Relaxed point defects in CaZr4O9 (C2/m)

Each is one defect in a periodic cell, named by the atoms that it adds and removes. Nearby atoms may have rearranged, and its site needn't be the most stable one. Unless it was free, the lattice is the bulk crystal's, which may come from another functional.

One interstitial Co atom (Ca8CoO72Zr32, charge +4, atomic moments summing to 1 μB), loosely relaxed in r2SCAN:
113
Lattice="-0.2296 -6.9457 6.1292 0.2296 -6.9457 -6.1292 16.3404 -5.2093 -0.0392" pbc="T T T"
Zr 9.768 -10.435 -5.45
O 12.858 -10.394 -5.19
O 5.712 -8.718 -5.067
Zr 3.656 -8.683 -4.924
O 10.49 -8.65 -4.726
O 15.798 -12.241 -4.556
Zr 13.738 -12.203 -4.48
Zr 6.413 -10.436 -3.662
O 4.336 -10.446 -3.612
O 4.32 -6.987 -3.586
Zr 6.377 -6.976 -3.644
O 9.313 -6.843 -3.377
O 2.31 -8.719 -3.322
O 2.316 -5.259 -3.3
O 9.496 -10.424 -3.206
O 14.237 -14.049 -3.101
O 14.224 -10.393 -3.082
Ca 16.448 -10.439 -3.042
Ca 0.113 -8.692 -2.998
O 7.192 -12.182 -2.902
O 7.267 -8.698 -2.9
O 12.251 -12.216 -2.843
O 12.102 -8.743 -2.564
Zr 10.005 -8.569 -2.598
Zr 10.178 -12.191 -2.536
Zr 2.896 -10.455 -1.887
Zr 2.846 -6.987 -1.879
Zr 2.888 -3.532 -1.873
Zr 12.976 -13.982 -1.573
O 0.831 -10.443 -1.599
O 0.762 -7.012 -1.584
O 0.817 -3.575 -1.588
O 5.964 -13.94 -1.501
O 5.961 -10.427 -1.498
Zr 12.991 -10.387 -1.535
O 5.992 -6.998 -1.442
O 10.744 -7.01 -1.123
Zr 12.821 -7.026 -1.149
O 3.607 -12.188 -1.014
O 3.587 -8.705 -1.004
O 3.619 -5.254 -1.002
O 8.875 -15.53 -0.789
O 11.049 -13.532 -0.835
O 8.784 -12.186 -0.757
O 11.062 -10.872 -0.84
O 8.883 -8.847 -0.791
O 8.822 -5.239 -0.762
Zr 6.703 -12.185 -0.72
Zr 6.763 -8.728 -0.692
Zr 6.739 -5.239 -0.692
O 13.595 -12.195 -0.65
O 13.791 -5.229 -0.481
O 13.703 -15.489 -0.416
O 13.73 -8.852 -0.437
Ca 0.356 -12.667 0.148
Ca 0.405 -9.124 0.168
Ca 0.376 -5.663 0.212
Ca 0.38 -2.236 0.169
Co 11.908 -12.201 0.285
O 2.381 -13.893 0.486
O 2.392 -10.428 0.497
O 2.378 -6.952 0.484
O 2.387 -3.493 0.489
Zr 9.405 -13.927 0.606
Zr 9.408 -10.45 0.605
O 7.391 -13.92 0.697
O 7.394 -10.446 0.697
O 7.517 -7.024 0.729
Zr 9.54 -6.996 0.676
O 7.514 -3.451 0.731
O 12.631 -7.048 0.931
O 5.463 -12.182 1.054
O 5.486 -8.695 1.061
O 5.512 -5.234 1.052
O 12.66 -13.588 1.237
Zr 3.416 -12.156 1.204
O 12.685 -10.781 1.214
Zr 3.434 -8.677 1.206
Zr 3.443 -5.212 1.206
O 10.426 -12.186 1.331
O 10.261 -8.781 1.402
O 10.251 -5.243 1.393
O 15.542 -8.846 1.521
O 15.521 -15.649 1.559
Zr 13.496 -15.597 1.735
O 15.606 -12.224 1.684
Zr 13.505 -8.811 1.723
Zr 13.709 -12.187 2.388
O 4.098 -10.445 2.543
Zr 6.154 -10.449 2.484
O 4.105 -6.968 2.515
Zr 6.184 -6.984 2.468
O 9.077 -10.585 2.751
O 2.103 -8.728 2.818
O 2.102 -5.242 2.811
O 9.26 -7.008 2.921
Ca -0.075 -8.774 3.175
O 7.035 -8.725 3.23
Ca -0.073 -5.16 3.182
O 6.881 -12.184 3.266
O 14.002 -14.029 3.389
O 14.011 -10.356 3.399
Zr 9.77 -8.862 3.534
O 11.869 -8.704 3.558
Zr 9.88 -12.186 3.737
O 11.955 -12.185 3.72
Zr 2.644 -6.993 4.238
O 0.579 -7.02 4.514
O 5.751 -10.426 4.691
O 10.513 -10.415 5.01
Zr 12.591 -10.387 4.985
O 3.354 -8.716 5.132
Zr 6.527 -8.695 5.439

As in place of one Zr atom (AsCa8O72Zr31, charge +1), loosely relaxed in r2SCAN:
112
Lattice="-0.2296 -6.9457 6.1292 0.2296 -6.9457 -6.1292 16.3404 -5.2093 -0.0392" pbc="T T T"
Zr 9.767 -10.384 -5.457
O 12.957 -10.341 -5.106
O 5.764 -8.587 -5.073
Zr 3.749 -8.708 -5.028
O 10.546 -8.64 -4.703
O 15.744 -12.048 -4.541
Zr 13.689 -12.1 -4.315
Zr 6.371 -10.362 -3.644
O 4.31 -10.199 -3.559
O 2.18 -8.326 -3.641
Zr 6.443 -6.912 -3.614
O 4.293 -6.93 -3.528
O 2.334 -5.387 -3.45
O 9.393 -10.385 -3.269
O 9.369 -6.906 -3.258
Ca 0.133 -5.16 -3.167
Ca 16.382 -13.88 -3.055
O 14.201 -13.832 -2.863
O 7.12 -12.1 -2.894
O 7.193 -8.669 -2.876
O 14.279 -10.329 -2.791
O 12.236 -12.087 -2.559
O 12.223 -8.646 -2.561
Zr 10.164 -12.118 -2.5
Zr 10.154 -8.639 -2.501
As 2.77 -6.896 -2.325
Zr 2.898 -10.354 -1.886
O 1.021 -6.872 -1.769
Zr 2.884 -3.503 -1.85
O 0.839 -10.312 -1.656
O 0.844 -3.469 -1.646
O 6.066 -6.914 -1.461
O 6.01 -13.86 -1.449
O 5.95 -10.362 -1.428
O 3.285 -8.307 -1.328
Zr 12.949 -13.841 -1.195
Zr 12.886 -10.406 -1.222
Zr 12.943 -6.905 -1.193
O 3.35 -5.571 -1.203
O 10.869 -13.846 -1.075
O 3.704 -12.07 -1.068
O 10.835 -10.385 -1.06
O 10.866 -6.896 -1.074
O 8.839 -15.595 -0.768
O 8.835 -12.113 -0.775
Zr 6.781 -12.118 -0.691
Zr 6.795 -8.647 -0.671
O 8.853 -8.639 -0.744
Zr 6.783 -5.174 -0.666
O 8.845 -5.176 -0.745
O 13.904 -15.603 -0.499
O 13.95 -12.1 -0.501
O 13.896 -8.673 -0.484
O 13.849 -5.149 -0.463
Ca 15.886 -16.729 -0.274
Ca 15.896 -9.783 -0.228
Ca 0.328 -8.036 0.054
O 2.603 -13.865 0.32
O 2.606 -10.302 0.345
Ca 0.491 -1.022 0.262
O 2.629 -3.551 0.351
O 7.498 -13.844 0.738
Zr 9.555 -13.85 0.654
O 7.465 -10.386 0.739
Zr 9.542 -10.377 0.669
Zr 9.564 -6.905 0.658
O 7.458 -3.451 0.743
O 2.191 -7.026 0.821
O 7.475 -6.904 0.751
O 12.727 -13.829 0.996
O 12.752 -10.38 1.025
O 5.423 -8.651 1.009
O 12.707 -6.91 1
O 5.379 -5.187 1.011
O 5.495 -12.178 1.059
Zr 3.47 -12.096 1.081
Zr 3.31 -5.343 1.131
Zr 3.376 -8.645 1.289
O 10.314 -12.115 1.427
O 10.336 -8.641 1.43
O 10.343 -5.172 1.428
O 15.551 -15.526 1.588
O 15.553 -12.09 1.603
O 15.541 -8.595 1.609
Zr 13.472 -15.544 1.88
Zr 13.508 -12.109 1.852
Zr 13.46 -8.617 1.875
O 4.086 -10.471 2.538
Zr 6.165 -10.401 2.477
Zr 6.185 -6.908 2.467
O 4.114 -6.935 2.568
O 9.154 -10.372 2.86
O 2.129 -8.786 2.911
O 9.139 -6.904 2.864
O 2.191 -5.062 2.855
Ca -0.032 -5.194 2.963
Ca 16.217 -13.865 3.106
O 6.906 -8.663 3.235
O 13.994 -13.841 3.282
O 6.956 -12.102 3.253
O 14.078 -10.351 3.357
Zr 9.926 -12.115 3.628
O 12.002 -12.089 3.558
O 12 -8.655 3.566
Zr 9.932 -8.638 3.625
Zr 2.703 -6.891 4.267
O 0.643 -6.852 4.473
O 5.721 -10.403 4.696
Zr 12.643 -10.399 4.905
O 10.595 -10.382 5.062
O 3.443 -8.695 5.079
Zr 6.561 -8.652 5.431

As in place of one Zr atom (AsCa8O72Zr31, charge -1), loosely relaxed in r2SCAN:
112
Lattice="-0.2296 -6.9457 6.1292 0.2296 -6.9457 -6.1292 16.3404 -5.2093 -0.0392" pbc="T T T"
Zr 9.793 -10.457 -5.499
O 5.694 -8.816 -5.163
O 12.936 -10.481 -5.14
Zr 3.61 -8.683 -4.984
O 10.567 -8.718 -4.736
O 15.795 -12.321 -4.467
Zr 13.715 -12.231 -4.306
O 4.406 -6.963 -3.864
Zr 6.392 -10.435 -3.687
Zr 6.42 -6.96 -3.709
O 4.307 -10.415 -3.564
O 2.211 -5.02 -3.558
O 9.413 -10.452 -3.293
O 9.411 -6.982 -3.297
O 2.301 -8.61 -3.223
Ca 16.372 -14.069 -3.059
Ca 16.425 -10.541 -3.004
O 14.189 -13.964 -2.88
O 7.173 -12.163 -2.894
O 14.221 -10.493 -2.878
O 7.165 -8.706 -2.929
O 12.235 -12.2 -2.587
O 12.244 -8.731 -2.588
Zr 10.181 -12.189 -2.524
Zr 10.189 -8.717 -2.529
Zr 2.845 -3.599 -2.08
As 2.616 -7.312 -1.962
Zr 2.845 -10.581 -1.845
O 0.789 -10.586 -1.606
O 0.786 -3.666 -1.598
O 6.019 -13.916 -1.458
O 5.977 -10.421 -1.463
O 0.756 -7.354 -1.469
O 6.004 -6.962 -1.498
Zr 12.946 -13.922 -1.21
Zr 12.954 -10.444 -1.223
Zr 12.948 -6.968 -1.227
O 10.868 -13.926 -1.088
O 10.872 -10.449 -1.096
O 10.871 -6.978 -1.092
O 3.637 -12.254 -0.999
O 3.397 -8.628 -1.018
O 8.862 -15.665 -0.788
O 8.86 -12.183 -0.782
O 8.866 -8.694 -0.803
O 8.843 -5.25 -0.793
O 3.575 -4.878 -0.813
Zr 6.795 -12.163 -0.711
Zr 6.802 -8.685 -0.722
Zr 6.767 -5.236 -0.705
O 13.902 -15.662 -0.486
O 13.895 -12.18 -0.484
O 13.912 -8.701 -0.495
O 13.933 -5.237 -0.482
Ca 0.294 -9.302 0.147
Ca 0.313 -5.843 0.141
Ca 0.145 -2.404 0.094
Ca 0.221 -12.79 0.164
O 2.32 -13.897 0.439
O 2.468 -10.389 0.377
Zr 9.569 -13.925 0.634
Zr 9.585 -10.446 0.628
Zr 9.56 -6.975 0.625
O 7.492 -13.931 0.707
O 7.52 -10.401 0.695
O 7.488 -6.967 0.707
O 2.328 -6.854 0.655
O 7.499 -3.517 0.711
O 2.118 -3.375 0.828
O 12.703 -13.95 0.987
O 5.537 -12.09 1.005
O 12.681 -10.476 0.979
O 5.463 -8.665 0.979
O 12.7 -6.994 0.978
O 5.476 -5.232 1.065
Zr 3.442 -12.176 1.159
Zr 3.404 -8.594 1.184
Zr 3.374 -5.132 1.21
O 10.334 -12.188 1.401
O 10.342 -8.709 1.396
O 10.334 -5.245 1.395
O 15.563 -15.79 1.629
O 15.559 -12.293 1.622
O 15.498 -8.852 1.64
Zr 13.496 -15.704 1.806
Zr 13.489 -12.225 1.803
Zr 13.444 -8.761 1.814
Zr 6.209 -10.439 2.426
O 4.129 -10.419 2.479
Zr 6.174 -6.952 2.455
O 4.11 -6.992 2.569
O 9.177 -10.449 2.835
O 2.042 -8.71 2.756
O 9.177 -6.976 2.836
O 2.078 -5.267 2.938
Ca 16.169 -13.992 3.098
Ca 16.167 -10.519 3.098
O 13.979 -13.957 3.243
O 6.955 -12.18 3.203
O 13.963 -10.5 3.247
O 6.953 -8.688 3.196
O 12.004 -12.209 3.549
Zr 9.944 -12.191 3.609
Zr 9.942 -8.715 3.606
O 11.997 -8.739 3.552
Zr 2.578 -7.045 4.245
O 0.521 -7.096 4.508
O 5.824 -10.441 4.62
Zr 12.717 -10.458 4.912
O 10.637 -10.467 5.042
O 3.25 -8.784 5.119
Zr 6.568 -8.716 5.413

As in place of one Zr atom (AsCa8O72Zr31, atomic moments summing to 0.9 μB), loosely relaxed in r2SCAN:
112
Lattice="-0.2296 -6.9457 6.1292 0.2296 -6.9457 -6.1292 16.3404 -5.2093 -0.0392" pbc="T T T"
Zr 9.799 -10.472 -5.488
O 12.969 -10.459 -5.156
O 5.735 -8.772 -5.093
Zr 3.664 -8.756 -4.98
O 10.573 -8.728 -4.723
O 15.799 -12.239 -4.542
Zr 13.737 -12.201 -4.315
Zr 6.417 -10.456 -3.667
O 4.383 -6.984 -3.721
Zr 6.433 -6.991 -3.656
O 4.368 -10.482 -3.57
O 2.159 -5.02 -3.638
O 2.34 -8.92 -3.399
O 9.416 -10.467 -3.285
O 9.411 -6.993 -3.281
Ca 0.166 -8.757 -3.157
Ca 16.402 -10.436 -3.007
O 7.148 -12.194 -2.896
O 14.207 -10.476 -2.887
O 7.187 -8.743 -2.886
O 14.297 -13.958 -2.82
O 12.244 -12.223 -2.584
O 12.239 -8.715 -2.579
Zr 10.172 -12.199 -2.516
Zr 10.166 -8.731 -2.515
As 2.724 -7.057 -2.011
Zr 2.844 -10.448 -1.856
Zr 2.82 -3.564 -1.907
O 0.912 -7.072 -1.606
O 0.767 -3.559 -1.573
O 0.777 -10.495 -1.546
O 6.042 -6.99 -1.478
O 6.035 -13.942 -1.438
O 5.962 -10.441 -1.431
O 5.974 -3.548 -1.433
Zr 12.897 -13.908 -1.251
Zr 12.891 -6.965 -1.251
Zr 12.961 -10.453 -1.219
O 10.845 -13.93 -1.082
O 10.888 -10.468 -1.087
O 3.371 -8.391 -1.051
O 10.85 -6.988 -1.081
O 3.254 -5.574 -1.141
O 3.632 -12.226 -1.005
O 8.86 -15.696 -0.778
O 8.853 -12.179 -0.777
O 8.871 -8.727 -0.773
O 8.879 -5.254 -0.768
Zr 6.792 -12.186 -0.698
Zr 6.796 -8.72 -0.677
Zr 6.813 -5.266 -0.688
O 13.914 -15.626 -0.506
O 13.92 -12.209 -0.509
O 13.92 -8.682 -0.511
O 13.892 -5.269 -0.486
Ca 15.925 -14.371 -0.207
Ca 15.922 -7.398 -0.232
Ca 0.434 -12.634 0.246
Ca 0.416 -5.662 0.171
O 2.663 -10.353 0.332
O 2.448 -13.929 0.437
O 2.588 -3.646 0.369
Zr 9.562 -10.455 0.641
O 7.501 -13.954 0.726
Zr 9.551 -13.939 0.651
O 7.498 -10.418 0.727
O 7.494 -6.999 0.732
Zr 9.557 -6.992 0.652
O 7.501 -3.546 0.725
O 2.206 -6.922 0.892
O 12.754 -13.933 0.995
O 5.559 -12.166 1.046
O 12.742 -10.46 0.968
O 5.416 -8.689 1.016
O 12.758 -7.001 1.004
O 5.446 -5.301 0.997
Zr 3.49 -12.161 1.168
Zr 3.338 -8.626 1.23
Zr 3.404 -5.281 1.315
O 10.334 -12.2 1.405
O 10.351 -8.722 1.411
O 10.354 -5.261 1.414
O 15.538 -15.708 1.583
O 15.547 -12.207 1.577
O 15.564 -8.786 1.57
Zr 13.479 -15.686 1.848
Zr 13.508 -12.194 1.818
Zr 13.496 -8.752 1.848
Zr 6.174 -10.48 2.469
Zr 6.182 -7.001 2.475
O 4.123 -10.53 2.574
O 4.122 -6.986 2.631
O 9.191 -10.458 2.844
O 2.142 -8.831 2.912
O 9.168 -6.991 2.852
O 2.092 -5.148 2.935
Ca -0.062 -8.701 2.969
Ca 16.194 -10.46 3.139
O 6.972 -12.189 3.245
O 13.984 -10.465 3.249
O 6.921 -8.743 3.238
O 14.06 -13.95 3.309
O 12.013 -12.216 3.543
Zr 9.941 -12.197 3.609
Zr 9.944 -8.728 3.615
O 12.014 -8.709 3.553
Zr 2.629 -7.03 4.327
O 0.561 -7.047 4.532
Zr 12.73 -10.453 4.914
O 10.66 -10.463 5.043
O 3.393 -8.766 5.118
Zr 6.562 -8.748 5.438

As in place of one Zr atom (AsCa8O72Zr31, charge +1), loosely relaxed in HSE06:
112
Lattice="-0.2296 -6.9457 6.1292 0.2296 -6.9457 -6.1292 16.3404 -5.2093 -0.0392" pbc="T T T"
Zr 9.763 -10.385 -5.461
O 12.974 -10.347 -5.125
O 5.763 -8.585 -5.069
Zr 3.752 -8.705 -5.013
O 10.523 -8.642 -4.708
O 15.728 -12.052 -4.551
Zr 13.688 -12.104 -4.328
Zr 6.373 -10.358 -3.635
O 2.187 -8.324 -3.64
Zr 6.435 -6.908 -3.607
O 4.32 -10.188 -3.54
O 4.301 -6.928 -3.52
O 2.335 -5.394 -3.455
O 9.411 -10.386 -3.271
O 9.393 -6.908 -3.26
Ca 0.127 -5.171 -3.177
Ca 16.378 -13.89 -3.054
O 14.192 -13.839 -2.878
O 7.105 -12.095 -2.886
O 7.172 -8.661 -2.87
O 14.265 -10.337 -2.812
O 12.225 -12.091 -2.577
O 12.212 -8.65 -2.574
Zr 10.163 -12.119 -2.504
Zr 10.153 -8.641 -2.504
As 2.769 -6.895 -2.33
Zr 2.899 -10.355 -1.876
O 1.019 -6.877 -1.777
Zr 2.878 -3.501 -1.834
O 0.854 -10.315 -1.65
O 0.851 -3.474 -1.644
O 6.087 -6.91 -1.451
O 6.036 -13.855 -1.436
O 5.982 -10.362 -1.418
O 3.287 -8.31 -1.333
Zr 12.943 -13.843 -1.211
Zr 12.88 -10.413 -1.241
Zr 12.934 -6.91 -1.206
O 3.342 -5.566 -1.199
O 10.87 -13.847 -1.081
O 3.684 -12.069 -1.054
O 10.836 -10.387 -1.065
O 10.865 -6.898 -1.077
O 8.837 -15.593 -0.77
O 8.834 -12.111 -0.778
Zr 6.79 -12.113 -0.681
Zr 6.797 -8.644 -0.663
O 8.848 -8.638 -0.747
Zr 6.787 -5.171 -0.657
O 8.84 -5.175 -0.748
O 13.878 -15.61 -0.518
O 13.921 -12.104 -0.522
O 13.876 -8.679 -0.505
O 13.822 -5.155 -0.482
Ca 15.859 -16.698 -0.285
Ca 15.873 -9.755 -0.235
Ca 0.371 -8.008 0.065
O 2.627 -13.86 0.329
Ca 0.497 -0.989 0.263
O 2.648 -10.29 0.353
O 2.661 -3.558 0.36
O 7.504 -13.838 0.748
Zr 9.553 -13.849 0.651
O 7.47 -10.381 0.75
Zr 9.539 -10.375 0.664
Zr 9.556 -6.905 0.655
O 2.231 -7.033 0.844
O 7.478 -6.899 0.762
O 7.462 -3.448 0.753
O 12.744 -13.835 0.978
O 12.772 -10.384 1.008
O 5.429 -8.647 1.025
O 12.727 -6.916 0.982
O 5.383 -5.189 1.022
O 5.496 -12.172 1.066
Zr 3.478 -12.089 1.092
Zr 3.325 -5.343 1.148
Zr 3.394 -8.648 1.324
O 10.293 -12.115 1.421
O 10.311 -8.64 1.425
O 10.318 -5.173 1.422
O 15.527 -15.534 1.585
O 15.539 -12.097 1.598
O 15.522 -8.602 1.607
Zr 13.505 -12.115 1.837
Zr 13.466 -15.549 1.869
Zr 13.457 -8.622 1.868
Zr 6.169 -10.398 2.489
Zr 6.189 -6.903 2.479
O 4.095 -10.474 2.564
O 4.126 -6.934 2.591
O 9.174 -10.374 2.857
O 2.13 -8.789 2.925
O 9.16 -6.905 2.863
O 2.198 -5.061 2.862
Ca -0.034 -5.208 2.957
Ca 16.208 -13.877 3.107
O 6.891 -8.657 3.243
O 13.982 -13.847 3.269
O 6.936 -12.1 3.26
O 14.066 -10.357 3.34
O 11.992 -12.091 3.542
Zr 9.925 -12.116 3.624
O 11.99 -8.659 3.551
Zr 9.931 -8.639 3.622
Zr 2.702 -6.891 4.282
O 0.657 -6.858 4.479
O 5.751 -10.395 4.707
Zr 12.635 -10.406 4.888
O 10.594 -10.384 5.057
O 3.416 -8.696 5.096
Zr 6.568 -8.648 5.442

As in place of one Zr atom (AsCa8O72Zr31, atomic moments summing to 0.8 μB), loosely relaxed in HSE06:
112
Lattice="-0.2296 -6.9457 6.1292 0.2296 -6.9457 -6.1292 16.3404 -5.2093 -0.0392" pbc="T T T"
Zr 9.798 -10.474 -5.494
O 12.98 -10.455 -5.164
O 5.738 -8.793 -5.092
Zr 3.672 -8.762 -4.981
O 10.556 -8.733 -4.727
O 15.777 -12.243 -4.55
Zr 13.728 -12.2 -4.324
Zr 6.433 -10.453 -3.657
O 4.398 -6.992 -3.743
Zr 6.433 -6.994 -3.656
O 2.146 -5.02 -3.671
O 4.387 -10.488 -3.548
O 2.339 -8.931 -3.408
O 9.422 -10.47 -3.288
O 9.429 -6.997 -3.286
Ca 0.164 -8.737 -3.159
Ca 16.386 -10.407 -3.007
O 7.153 -12.197 -2.891
O 14.194 -10.47 -2.884
O 7.184 -8.738 -2.884
O 14.285 -13.949 -2.814
O 12.226 -12.221 -2.594
O 12.224 -8.708 -2.584
Zr 10.165 -12.202 -2.519
Zr 10.163 -8.735 -2.518
As 2.727 -7.058 -2.013
Zr 2.819 -3.568 -1.917
Zr 2.832 -10.446 -1.844
O 0.928 -7.049 -1.629
O 0.78 -3.561 -1.566
O 0.781 -10.492 -1.529
O 6.062 -6.993 -1.473
O 6.067 -13.944 -1.43
O 6.01 -10.442 -1.428
O 6.014 -3.55 -1.433
Zr 12.874 -13.904 -1.257
Zr 12.878 -6.958 -1.256
Zr 12.949 -10.456 -1.22
O 3.261 -5.575 -1.186
O 10.833 -13.929 -1.086
O 10.886 -10.467 -1.092
O 3.361 -8.388 -1.059
O 10.846 -6.985 -1.085
O 3.612 -12.229 -1.001
O 8.857 -15.703 -0.777
O 8.85 -12.182 -0.774
O 8.869 -8.733 -0.778
O 8.875 -5.259 -0.772
Zr 6.799 -12.186 -0.69
Zr 6.805 -8.719 -0.672
Zr 6.818 -5.272 -0.684
O 13.881 -15.619 -0.514
O 13.871 -12.212 -0.509
O 13.893 -8.673 -0.52
O 13.857 -5.268 -0.489
Ca 15.856 -14.415 -0.215
Ca 15.869 -7.438 -0.241
Ca 0.503 -5.683 0.185
Ca 0.475 -12.692 0.266
O 2.721 -10.346 0.327
O 2.462 -13.936 0.436
O 2.634 -3.672 0.37
Zr 9.561 -10.458 0.637
Zr 9.56 -6.996 0.648
O 7.509 -13.963 0.737
Zr 9.552 -13.943 0.651
O 7.509 -10.415 0.736
O 7.506 -7.006 0.734
O 7.512 -3.554 0.732
O 2.263 -6.906 0.88
O 12.756 -13.93 0.998
O 5.569 -12.157 1.048
O 12.755 -10.452 0.963
O 5.424 -8.682 1.029
O 12.761 -6.999 1.005
O 5.464 -5.309 1.01
Zr 3.5 -12.163 1.165
Zr 3.355 -8.622 1.235
O 10.315 -12.202 1.401
O 10.329 -8.727 1.408
Zr 3.437 -5.27 1.357
O 10.329 -5.262 1.409
O 15.506 -15.684 1.595
O 15.543 -12.201 1.56
O 15.539 -8.76 1.581
Zr 13.46 -15.681 1.848
Zr 13.51 -12.191 1.805
Zr 13.485 -8.746 1.85
Zr 6.181 -10.486 2.479
Zr 6.192 -7.006 2.486
O 4.134 -10.54 2.586
O 4.139 -6.987 2.654
O 9.198 -10.464 2.841
O 9.178 -6.996 2.847
O 2.145 -8.828 2.9
O 2.088 -5.145 2.939
Ca -0.06 -8.679 2.964
Ca 16.178 -10.441 3.15
O 6.923 -8.747 3.244
O 14.051 -13.933 3.31
O 6.963 -12.198 3.25
O 13.974 -10.458 3.251
O 12 -12.209 3.536
O 11.994 -8.707 3.546
Zr 9.939 -12.198 3.605
Zr 9.936 -8.732 3.611
Zr 2.624 -7.033 4.337
O 0.568 -7.035 4.519
Zr 12.718 -10.456 4.911
O 10.656 -10.464 5.038
O 3.365 -8.775 5.122
Zr 6.57 -8.752 5.446

As in place of one Zr atom (AsCa8O72Zr31, charge -1), loosely relaxed in HSE06:
112
Lattice="-0.2296 -6.9457 6.1292 0.2296 -6.9457 -6.1292 16.3404 -5.2093 -0.0392" pbc="T T T"
Zr 9.785 -10.463 -5.505
O 5.693 -8.824 -5.167
O 12.955 -10.484 -5.147
Zr 3.616 -8.673 -4.976
O 10.541 -8.725 -4.745
O 15.78 -12.313 -4.473
Zr 13.714 -12.235 -4.311
O 4.424 -6.956 -3.87
Zr 6.39 -10.434 -3.688
Zr 6.426 -6.955 -3.709
O 4.317 -10.412 -3.546
O 2.228 -5.004 -3.545
O 9.432 -10.46 -3.298
O 9.43 -6.99 -3.303
O 2.307 -8.608 -3.216
Ca 16.368 -14.06 -3.058
Ca 16.424 -10.517 -3.013
O 14.185 -13.964 -2.884
O 7.153 -12.16 -2.894
O 14.219 -10.491 -2.883
O 7.145 -8.704 -2.933
O 12.226 -12.208 -2.597
O 12.235 -8.739 -2.598
Zr 10.18 -12.196 -2.53
Zr 10.188 -8.724 -2.535
Zr 2.852 -3.587 -2.081
As 2.62 -7.315 -1.948
Zr 2.844 -10.58 -1.83
O 0.803 -10.586 -1.6
O 0.805 -3.663 -1.596
O 6.042 -13.913 -1.454
O 6.003 -10.418 -1.46
O 0.769 -7.357 -1.462
O 6.03 -6.96 -1.495
Zr 12.937 -13.929 -1.218
Zr 12.948 -10.451 -1.231
Zr 12.942 -6.975 -1.233
O 10.864 -13.932 -1.093
O 10.872 -10.456 -1.1
O 10.87 -6.985 -1.096
O 3.623 -12.246 -0.983
O 3.378 -8.632 -0.988
O 8.855 -15.672 -0.797
O 8.856 -12.188 -0.79
O 8.862 -8.698 -0.813
O 8.84 -5.257 -0.801
O 3.556 -4.844 -0.791
Zr 6.8 -12.16 -0.711
Zr 6.806 -8.684 -0.72
Zr 6.774 -5.236 -0.702
O 13.865 -15.669 -0.497
O 13.861 -12.188 -0.494
O 13.882 -8.708 -0.505
O 13.897 -5.244 -0.492
Ca 0.296 -9.311 0.136
Ca 0.33 -5.862 0.147
Ca 0.162 -2.431 0.101
Ca 0.23 -12.814 0.163
O 2.491 -10.382 0.39
O 2.341 -13.885 0.451
Zr 9.561 -13.931 0.627
Zr 9.579 -10.451 0.62
Zr 9.554 -6.982 0.617
O 7.494 -13.933 0.709
O 7.525 -10.397 0.697
O 7.491 -6.965 0.709
O 2.352 -6.836 0.678
O 7.502 -3.52 0.712
O 2.136 -3.353 0.858
O 12.721 -13.953 0.978
O 5.541 -12.079 1.003
O 12.702 -10.477 0.97
O 5.46 -8.655 0.979
O 12.719 -6.998 0.972
O 5.474 -5.229 1.068
Zr 3.448 -12.171 1.17
Zr 3.409 -8.586 1.202
Zr 3.379 -5.113 1.226
O 10.309 -12.195 1.391
O 10.318 -8.716 1.387
O 10.31 -5.252 1.386
O 15.545 -15.779 1.614
O 15.543 -12.284 1.615
O 15.485 -8.847 1.638
Zr 13.494 -15.706 1.799
Zr 13.487 -12.228 1.798
Zr 13.444 -8.764 1.811
Zr 6.21 -10.436 2.426
O 4.141 -10.415 2.49
Zr 6.172 -6.948 2.457
O 4.119 -6.99 2.586
O 9.196 -10.458 2.831
O 2.056 -8.7 2.773
O 9.195 -6.984 2.831
O 2.087 -5.256 2.952
Ca 16.167 -13.978 3.095
Ca 16.162 -10.512 3.103
O 13.976 -13.956 3.237
O 6.937 -12.176 3.202
O 13.957 -10.501 3.242
O 6.931 -8.686 3.194
O 11.993 -12.219 3.541
O 11.985 -8.747 3.542
Zr 9.944 -12.199 3.603
Zr 9.94 -8.723 3.601
Zr 2.581 -7.036 4.254
O 0.541 -7.091 4.507
O 5.845 -10.443 4.623
Zr 12.707 -10.466 4.905
O 10.633 -10.475 5.038
O 3.235 -8.771 5.131
Zr 6.57 -8.718 5.413

One interstitial H atom (Ca4HO36Zr16, net moment 1 μB), relaxed in r2SCAN with the lattice free:
57
Lattice="0.014 -6.9749 0.0001 0.1651 3.4869 -5.864 17.6623 8.6852 -11.5869" pbc="T T T"
O 16.818 5.233 -15.796
O 16.817 8.686 -15.802
Zr 14.838 5.216 -15.412
Zr 14.836 8.693 -15.412
O 15.519 3.467 -13.867
O 13.277 5.206 -13.858
O 15.492 6.96 -13.876
O 13.266 8.698 -13.859
O 11.816 3.459 -12.493
Zr 13.891 3.466 -12.472
O 11.811 6.953 -12.491
Zr 13.885 6.954 -12.467
Ca 16.939 5.213 -12.143
Ca 16.916 8.705 -12.139
O 14.748 5.211 -11.753
O 14.748 1.726 -11.749
O 8.309 3.464 -10.937
Zr 10.391 3.456 -10.892
O 8.296 6.942 -10.941
Zr 10.379 6.951 -10.894
O 13.801 3.467 -10.275
O 13.806 6.953 -10.268
O 11.269 1.716 -10.194
O 11.248 5.206 -10.185
Zr 6.839 3.458 -9.353
Zr 6.856 -0.028 -9.334
O 10.157 -0.024 -8.764
O 10.158 3.455 -8.764
O 7.724 1.717 -8.628
O 7.691 5.187 -8.609
Zr 11.033 1.716 -8.064
Zr 11.013 5.205 -8.056
Zr 3.176 -0.02 -7.83
H 5.155 2.165 -7.335
O 6.638 -0.024 -7.196
O 6.572 3.408 -7.198
O 4.293 1.797 -7.08
O 4.09 -1.727 -7.028
Zr 7.468 -1.789 -6.491
O 9.563 -1.774 -6.457
Zr 7.54 1.694 -6.478
O 9.595 1.716 -6.454
O 3.06 0.095 -5.66
O 3.017 3.452 -5.635
O 6.038 -1.757 -4.902
Zr 3.919 -1.723 -4.912
O 6.056 1.728 -4.898
Zr 3.951 1.766 -4.838
O 4.622 -3.481 -3.509
O 4.605 -0.002 -3.501
O 2.565 -1.72 -3.323
Ca 0.254 1.769 -3.28
O 2.551 1.762 -3.316
Ca 0.284 -1.729 -3.235
Zr 2.95 0.081 -1.955
O 1.021 -3.493 -1.897
O 0.975 0.049 -1.902
